Relaxed structures from a DFT study of RuCp2 adsorbed on hydroxylated monoclinic HfO2(001), with 7.6 bridging OH per nm²

They can include metastable forms and reference structures, such as a clean host or a free molecule. Learned potentials proposed many of the starting structures, and made any amorphous part.

A slab (C10H26Hf32O72Ru), relaxed in r2SCAN+rVV10 with the first 36 atoms held:
141
Lattice="10.179 0 0 0 10.3684 0 0 0 32" pbc="T T F"
H 3.292 1.962 5
H 8.381 1.962 5.001
H 3.289 7.146 5
H 8.379 7.145 5
O 3.831 1.323 5.473
O 8.92 1.323 5.473
O 3.829 6.508 5.472
O 8.919 6.507 5.472
H 0.565 0.193 5.641
H 5.654 0.192 5.641
H 0.564 5.377 5.64
H 5.653 5.374 5.643
O 4.339 3.885 5.775
O 9.429 3.885 5.775
O 4.34 9.069 5.774
O 9.429 9.069 5.774
O 1.188 0.791 6.1
O 6.277 0.791 6.099
O 1.187 5.975 6.099
O 6.276 5.973 6.1
Hf 2.993 4.966 6.691
Hf 8.083 4.966 6.691
Hf 2.994 10.15 6.691
Hf 8.083 10.15 6.691
Hf 5.069 2.405 6.925
Hf 10.159 2.406 6.925
Hf 5.069 7.59 6.924
Hf 10.158 7.59 6.924
O 1.733 3.438 7.218
O 6.823 3.437 7.218
O 1.733 8.621 7.218
O 6.823 8.621 7.218
O 3.591 1.225 8.029
O 8.681 1.225 8.029
O 3.591 6.409 8.028
O 8.681 6.409 8.028
O 4.034 3.887 8.313
O 9.122 3.887 8.314
O 4.034 9.072 8.312
O 9.124 9.072 8.31
O 0.815 1.644 8.835
O 5.904 1.642 8.834
O 0.815 6.827 8.834
O 5.905 6.826 8.834
Hf 2.463 2.771 9.204
Hf 7.551 2.771 9.203
Hf 2.462 7.956 9.203
Hf 7.553 7.955 9.201
Hf 4.698 0.218 9.656
Hf 9.789 0.218 9.655
Hf 4.7 5.402 9.655
Hf 9.789 5.402 9.655
O 1.298 4.256 9.947
O 1.298 9.444 9.947
O 6.385 9.442 9.946
O 6.386 4.256 9.952
O 3.129 1.327 10.599
O 8.219 1.327 10.598
O 3.131 6.511 10.597
O 8.219 6.51 10.595
O 3.625 3.837 10.88
O 8.711 3.84 10.883
O 3.621 9.024 10.879
O 8.712 9.022 10.87
O 0.36 0.905 11.537
O 5.451 0.906 11.534
O 0.364 6.087 11.529
O 5.452 6.088 11.534
Hf 2.055 4.947 11.82
Hf 7.144 4.948 11.824
Hf 2.055 10.133 11.822
Hf 7.145 10.133 11.816
Hf 4.29 2.4 12.277
Hf 9.377 2.402 12.276
Hf 4.284 7.582 12.273
Hf 9.381 7.584 12.267
O 0.858 3.513 12.63
O 5.953 3.506 12.635
O 0.864 8.689 12.621
O 5.946 8.694 12.624
O 2.714 1.28 13.175
O 7.798 1.284 13.174
O 2.705 6.463 13.17
O 7.807 6.47 13.167
O 3.172 3.943 13.44
O 3.171 9.129 13.446
O 8.265 9.134 13.42
O 8.262 3.952 13.453
O 5.006 1.749 14.284
O 10.086 1.768 14.27
O 4.992 6.94 14.259
O 10.086 6.942 14.268
Hf 1.676 2.765 14.544
Hf 1.677 7.944 14.547
Hf 6.769 7.931 14.528
Hf 6.769 2.762 14.557
Hf 3.741 0.212 14.799
Hf 8.845 0.207 14.773
Hf 3.747 5.397 14.79
Hf 8.83 5.403 14.803
O 0.477 4.391 15.347
O 5.57 4.397 15.338
O 0.505 9.613 15.308
O 5.551 9.568 15.356
O 2.387 1.292 15.722
O 7.507 1.289 15.729
H 6.198 5.053 15.723
O 7.404 6.418 15.694
O 2.415 6.488 15.72
H 1.123 10.241 15.74
H 6.197 10.201 15.733
H 1.082 4.977 15.843
O 8.037 8.986 15.893
O 2.915 3.849 15.998
O 8.019 3.844 16.018
O 2.913 9.036 16.015
H 8.6 3.188 16.413
H 3.457 8.369 16.44
H 3.446 3.208 16.477
H 9.752 7.491 16.705
H 8.156 8.723 16.823
C 9.848 7.261 17.756
H 7.757 0.369 18.024
H 6.032 8.671 18.023
H 8.384 5.592 18.059
H 1.214 8.736 18.41
C 9.13 6.254 18.474
C 0.537 7.935 18.666
C 6.639 8.986 18.86
C 7.566 10.076 18.858
Ru 8.636 8.207 19.316
C 9.562 6.307 19.833
C 0.358 7.345 19.952
C 6.639 8.406 20.164
C 8.141 10.164 20.161
H 8.878 0.516 20.48
H 6.043 7.566 20.485
H 9.206 5.678 20.634
H 0.868 7.632 20.859
C 7.568 9.135 20.968
H 7.801 8.938 22.003

A slab (C10H26Hf32O72Ru), relaxed in r2SCAN+rVV10 with the first 36 atoms held:
141
Lattice="10.179 0 0 0 10.3684 0 0 0 32" pbc="T T F"
H 3.292 1.962 5
H 8.381 1.962 5.001
H 3.289 7.146 5
H 8.379 7.145 5
O 3.831 1.323 5.473
O 8.92 1.323 5.473
O 3.829 6.508 5.472
O 8.919 6.507 5.472
H 0.565 0.193 5.641
H 5.654 0.192 5.641
H 0.564 5.377 5.64
H 5.653 5.374 5.643
O 4.339 3.885 5.775
O 9.429 3.885 5.775
O 4.34 9.069 5.774
O 9.429 9.069 5.774
O 1.188 0.791 6.1
O 6.277 0.791 6.099
O 1.187 5.975 6.099
O 6.276 5.973 6.1
Hf 2.993 4.966 6.691
Hf 8.083 4.966 6.691
Hf 2.994 10.15 6.691
Hf 8.083 10.15 6.691
Hf 5.069 2.405 6.925
Hf 10.159 2.406 6.925
Hf 5.069 7.59 6.924
Hf 10.158 7.59 6.924
O 1.733 3.438 7.218
O 6.823 3.437 7.218
O 1.733 8.621 7.218
O 6.823 8.621 7.218
O 3.591 1.225 8.029
O 8.681 1.225 8.029
O 3.591 6.409 8.028
O 8.681 6.409 8.028
O 4.034 3.888 8.311
O 9.124 3.888 8.312
O 4.033 9.071 8.313
O 9.124 9.072 8.312
O 0.816 1.643 8.835
O 5.904 1.645 8.835
O 0.814 6.828 8.834
O 5.903 6.83 8.836
Hf 2.464 2.772 9.202
Hf 7.552 2.773 9.203
Hf 2.461 7.956 9.203
Hf 7.553 7.955 9.203
Hf 4.7 0.217 9.655
Hf 9.79 0.218 9.656
Hf 4.699 5.403 9.655
Hf 9.788 5.403 9.656
O 1.297 4.259 9.946
O 6.39 4.266 9.941
O 6.388 9.442 9.946
O 1.298 9.442 9.95
O 3.129 1.327 10.598
O 8.22 1.328 10.596
O 3.129 6.513 10.596
O 8.218 6.512 10.599
O 3.622 3.839 10.872
O 8.712 3.841 10.875
O 3.622 9.026 10.882
O 8.714 9.022 10.878
O 0.363 0.905 11.534
O 5.451 0.898 11.53
O 0.362 6.09 11.534
O 5.447 6.087 11.541
Hf 7.144 4.949 11.819
Hf 2.057 4.95 11.816
Hf 2.055 10.135 11.825
Hf 7.146 10.133 11.818
Hf 4.289 2.396 12.268
Hf 9.378 2.402 12.271
Hf 4.288 7.591 12.275
Hf 9.378 7.585 12.277
O 0.862 3.51 12.624
O 5.962 3.488 12.601
O 0.864 8.691 12.631
O 5.95 8.697 12.628
O 2.714 1.288 13.172
O 7.8 1.28 13.167
O 2.712 6.471 13.169
O 7.798 6.467 13.175
O 8.265 3.948 13.437
O 3.177 3.952 13.428
O 8.261 9.13 13.44
O 3.173 9.143 13.452
O 4.999 1.754 14.266
O 10.082 1.764 14.263
O 10.09 6.939 14.279
O 4.99 6.968 14.278
Hf 1.679 2.756 14.538
Hf 6.771 2.758 14.529
Hf 6.763 7.956 14.547
Hf 1.678 7.949 14.554
Hf 3.736 0.221 14.811
Hf 8.839 0.216 14.788
Hf 3.754 5.401 14.769
Hf 8.826 5.402 14.794
O 5.612 4.433 15.246
O 0.464 4.394 15.35
O 0.478 9.584 15.336
O 5.568 9.584 15.349
O 2.309 1.242 15.698
O 7.505 1.305 15.719
H 1.11 5.041 15.708
H 6.22 5.039 15.717
O 2.39 6.465 15.717
O 7.475 6.482 15.726
H 1.108 10.234 15.726
H 6.178 10.177 15.831
O 2.966 3.811 15.907
O 8.005 3.85 16.003
O 2.924 9.026 16.009
O 8.007 9.039 16
H 8.58 3.192 16.402
H 3.47 8.393 16.482
H 8.546 8.394 16.464
H 4.845 2.189 16.738
H 3.107 3.647 16.852
H 5.04 5.973 17.357
C 4.798 2.044 17.807
H 2.623 1.655 18.144
H 2.462 5.605 18.113
C 4.682 5.729 18.348
H 6.926 2.284 18.43
C 3.607 1.804 18.563
C 5.899 2.117 18.711
C 3.326 5.531 18.757
Ru 4.488 3.714 19.192
C 5.521 5.609 19.495
H 6.595 5.71 19.503
C 3.975 1.732 19.939
C 5.389 1.923 20.03
C 3.329 5.288 20.164
C 4.683 5.339 20.62
H 3.306 1.553 20.766
H 2.46 5.105 20.777
H 5.97 1.923 20.94
H 5.014 5.194 21.637

A slab (C10H26Hf32O72Ru), relaxed in r2SCAN+rVV10 with the first 36 atoms held:
141
Lattice="10.179 0 0 0 10.3684 0 0 0 32" pbc="T T F"
H 3.292 1.962 5
H 8.381 1.962 5.001
H 3.289 7.146 5
H 8.379 7.145 5
O 3.831 1.323 5.473
O 8.92 1.323 5.473
O 3.829 6.508 5.472
O 8.919 6.507 5.472
H 0.565 0.193 5.641
H 5.654 0.192 5.641
H 0.564 5.377 5.64
H 5.653 5.374 5.643
O 4.339 3.885 5.775
O 9.429 3.885 5.775
O 4.34 9.069 5.774
O 9.429 9.069 5.774
O 1.188 0.791 6.1
O 6.277 0.791 6.099
O 1.187 5.975 6.099
O 6.276 5.973 6.1
Hf 2.993 4.966 6.691
Hf 8.083 4.966 6.691
Hf 2.994 10.15 6.691
Hf 8.083 10.15 6.691
Hf 5.069 2.405 6.925
Hf 10.159 2.406 6.925
Hf 5.069 7.59 6.924
Hf 10.158 7.59 6.924
O 1.733 3.438 7.218
O 6.823 3.437 7.218
O 1.733 8.621 7.218
O 6.823 8.621 7.218
O 3.591 1.225 8.029
O 8.681 1.225 8.029
O 3.591 6.409 8.028
O 8.681 6.409 8.028
O 4.034 3.887 8.312
O 9.124 3.887 8.311
O 4.035 9.071 8.312
O 9.123 9.071 8.314
O 0.815 1.643 8.835
O 5.905 1.642 8.835
O 0.815 6.827 8.834
O 5.904 6.827 8.835
Hf 2.463 2.771 9.203
Hf 7.553 2.771 9.202
Hf 2.463 7.954 9.202
Hf 7.551 7.955 9.204
Hf 4.702 0.216 9.656
Hf 9.789 0.217 9.655
Hf 4.699 5.402 9.655
Hf 9.789 5.402 9.655
O 1.298 4.259 9.946
O 6.387 4.258 9.945
O 1.298 9.441 9.947
O 6.388 9.441 9.952
O 3.132 1.326 10.597
O 8.219 1.326 10.598
O 3.13 6.511 10.597
O 8.219 6.511 10.597
O 3.621 3.839 10.877
O 8.713 3.837 10.874
O 3.625 9.022 10.879
O 8.712 9.024 10.883
O 0.364 0.903 11.53
O 5.454 0.902 11.534
O 0.362 6.089 11.534
O 5.452 6.088 11.533
Hf 2.055 4.947 11.819
Hf 7.145 4.948 11.816
Hf 2.055 10.13 11.819
Hf 7.148 10.133 11.827
Hf 4.285 2.396 12.271
Hf 9.38 2.397 12.272
Hf 4.293 7.585 12.274
Hf 9.377 7.584 12.274
O 0.864 3.504 12.622
O 5.946 3.509 12.621
O 0.861 8.691 12.626
O 5.958 8.688 12.632
O 2.704 1.277 13.17
O 7.809 1.284 13.174
O 2.719 6.462 13.171
O 7.8 6.468 13.173
O 3.174 3.943 13.443
O 8.258 3.95 13.428
O 3.173 9.125 13.439
O 8.268 9.139 13.458
O 4.992 1.757 14.255
O 10.09 1.754 14.272
O 5.007 6.938 14.28
O 10.091 6.939 14.262
Hf 1.68 2.765 14.544
Hf 6.766 2.751 14.532
Hf 1.678 7.942 14.538
Hf 6.774 7.944 14.556
Hf 3.745 0.213 14.786
Hf 8.826 0.218 14.82
Hf 3.751 5.397 14.791
Hf 8.845 5.391 14.776
O 0.506 4.426 15.301
O 5.569 4.39 15.344
O 0.474 9.553 15.334
O 5.562 9.58 15.333
O 7.388 1.24 15.692
O 2.43 1.318 15.723
H 1.127 5.064 15.714
O 2.393 6.471 15.72
O 7.501 6.467 15.726
H 6.191 10.231 15.723
H 6.207 5.009 15.759
O 8.048 3.8 15.933
H 1.065 10.103 15.879
O 2.923 3.861 16.01
O 2.906 9.038 16.001
O 8.004 9.027 16.016
H 3.472 3.195 16.43
H 3.442 8.396 16.471
H 8.554 8.392 16.481
H 9.922 1.768 16.651
H 8.394 3.415 16.748
C 9.886 1.469 17.691
H 8.928 5.376 17.833
H 1.451 5.034 17.96
H 7.697 1.449 18.147
H 1.874 1.237 18.168
C 0.852 1.23 18.512
C 8.711 1.359 18.502
C 9.505 5.061 18.691
C 0.744 4.901 18.766
Ru 9.97 2.993 19.247
C 0.383 0.976 19.835
C 9.135 1.057 19.828
C 8.955 4.784 19.98
C 1.068 4.53 20.106
H 7.91 4.825 20.243
H 2.059 4.332 20.485
H 0.999 0.76 20.694
H 8.488 0.905 20.679
C 10.033 4.457 20.856
H 9.946 4.197 21.9

A slab (C10H26Hf32O72Ru), relaxed in r2SCAN+rVV10 with the first 36 atoms held:
141
Lattice="10.179 0 0 0 10.3684 0 0 0 32" pbc="T T F"
H 3.292 1.962 5
H 8.381 1.962 5.001
H 3.289 7.146 5
H 8.379 7.145 5
O 3.831 1.323 5.473
O 8.92 1.323 5.473
O 3.829 6.508 5.472
O 8.919 6.507 5.472
H 0.565 0.193 5.641
H 5.654 0.192 5.641
H 0.564 5.377 5.64
H 5.653 5.374 5.643
O 4.339 3.885 5.775
O 9.429 3.885 5.775
O 4.34 9.069 5.774
O 9.429 9.069 5.774
O 1.188 0.791 6.1
O 6.277 0.791 6.099
O 1.187 5.975 6.099
O 6.276 5.973 6.1
Hf 2.993 4.966 6.691
Hf 8.083 4.966 6.691
Hf 2.994 10.15 6.691
Hf 8.083 10.15 6.691
Hf 5.069 2.405 6.925
Hf 10.159 2.406 6.925
Hf 5.069 7.59 6.924
Hf 10.158 7.59 6.924
O 1.733 3.438 7.218
O 6.823 3.437 7.218
O 1.733 8.621 7.218
O 6.823 8.621 7.218
O 3.591 1.225 8.029
O 8.681 1.225 8.029
O 3.591 6.409 8.028
O 8.681 6.409 8.028
O 4.034 3.887 8.311
O 9.123 3.887 8.312
O 4.033 9.071 8.313
O 9.124 9.071 8.312
O 0.816 1.643 8.835
O 5.904 1.642 8.834
O 0.815 6.827 8.834
O 5.904 6.827 8.834
Hf 2.464 2.772 9.203
Hf 7.552 2.771 9.202
Hf 2.461 7.955 9.204
Hf 7.553 7.955 9.202
Hf 4.699 0.217 9.655
Hf 9.791 0.217 9.656
Hf 4.699 5.402 9.654
Hf 9.788 5.402 9.655
O 1.297 4.259 9.945
O 6.387 4.259 9.945
O 6.387 9.441 9.946
O 1.299 9.441 9.951
O 3.13 1.326 10.598
O 8.221 1.326 10.597
O 3.13 6.512 10.597
O 8.219 6.512 10.597
O 3.623 3.838 10.874
O 8.71 3.84 10.877
O 3.622 9.025 10.883
O 8.715 9.022 10.878
O 0.364 0.902 11.534
O 5.453 0.903 11.53
O 0.362 6.089 11.533
O 5.451 6.089 11.533
Hf 2.055 4.948 11.817
Hf 7.145 4.948 11.819
Hf 2.058 10.133 11.827
Hf 7.144 10.13 11.819
Hf 4.291 2.397 12.271
Hf 9.374 2.396 12.271
Hf 4.287 7.584 12.274
Hf 9.383 7.586 12.274
O 0.856 3.509 12.62
O 5.953 3.504 12.621
O 0.869 8.689 12.632
O 5.95 8.691 12.625
O 2.72 1.285 13.172
O 7.793 1.277 13.169
O 2.71 6.469 13.172
O 7.808 6.462 13.17
O 8.263 3.944 13.443
O 3.169 3.95 13.427
O 8.262 9.125 13.439
O 3.178 9.139 13.458
O 4.999 1.756 14.271
O 10.081 1.757 14.254
O 5.002 6.939 14.261
O 10.096 6.938 14.279
Hf 1.675 2.751 14.532
Hf 6.769 2.766 14.545
Hf 6.767 7.942 14.537
Hf 1.684 7.944 14.557
Hf 3.736 0.219 14.82
Hf 8.834 0.214 14.786
Hf 3.755 5.391 14.776
Hf 8.841 5.397 14.79
O 0.479 4.391 15.345
O 5.596 4.428 15.301
O 0.471 9.579 15.333
O 5.563 9.553 15.331
O 2.295 1.24 15.69
O 7.519 1.318 15.724
H 6.216 5.069 15.712
O 2.413 6.468 15.726
O 7.482 6.471 15.719
H 1.1 10.231 15.722
H 1.116 5.009 15.76
O 2.96 3.8 15.932
H 6.153 10.103 15.879
O 8.015 3.86 16.01
O 2.913 9.03 16.016
O 7.994 9.039 16.001
H 8.565 3.192 16.428
H 3.462 8.397 16.485
H 8.529 8.396 16.473
H 4.804 1.763 16.642
H 3.297 3.422 16.753
C 4.773 1.456 17.68
H 3.948 5.377 17.799
H 6.636 4.963 17.974
H 6.94 1.184 18.135
H 2.588 1.474 18.157
C 5.921 1.193 18.489
C 3.604 1.367 18.502
C 4.502 5.051 18.669
C 5.913 4.854 18.77
Ru 4.901 2.973 19.237
C 5.46 0.945 19.816
C 4.035 1.053 19.824
C 3.921 4.794 19.948
C 6.202 4.478 20.116
H 2.872 4.863 20.192
H 7.181 4.254 20.514
H 6.081 0.715 20.667
H 3.395 0.912 20.681
C 4.973 4.44 20.845
H 4.86 4.185 21.887
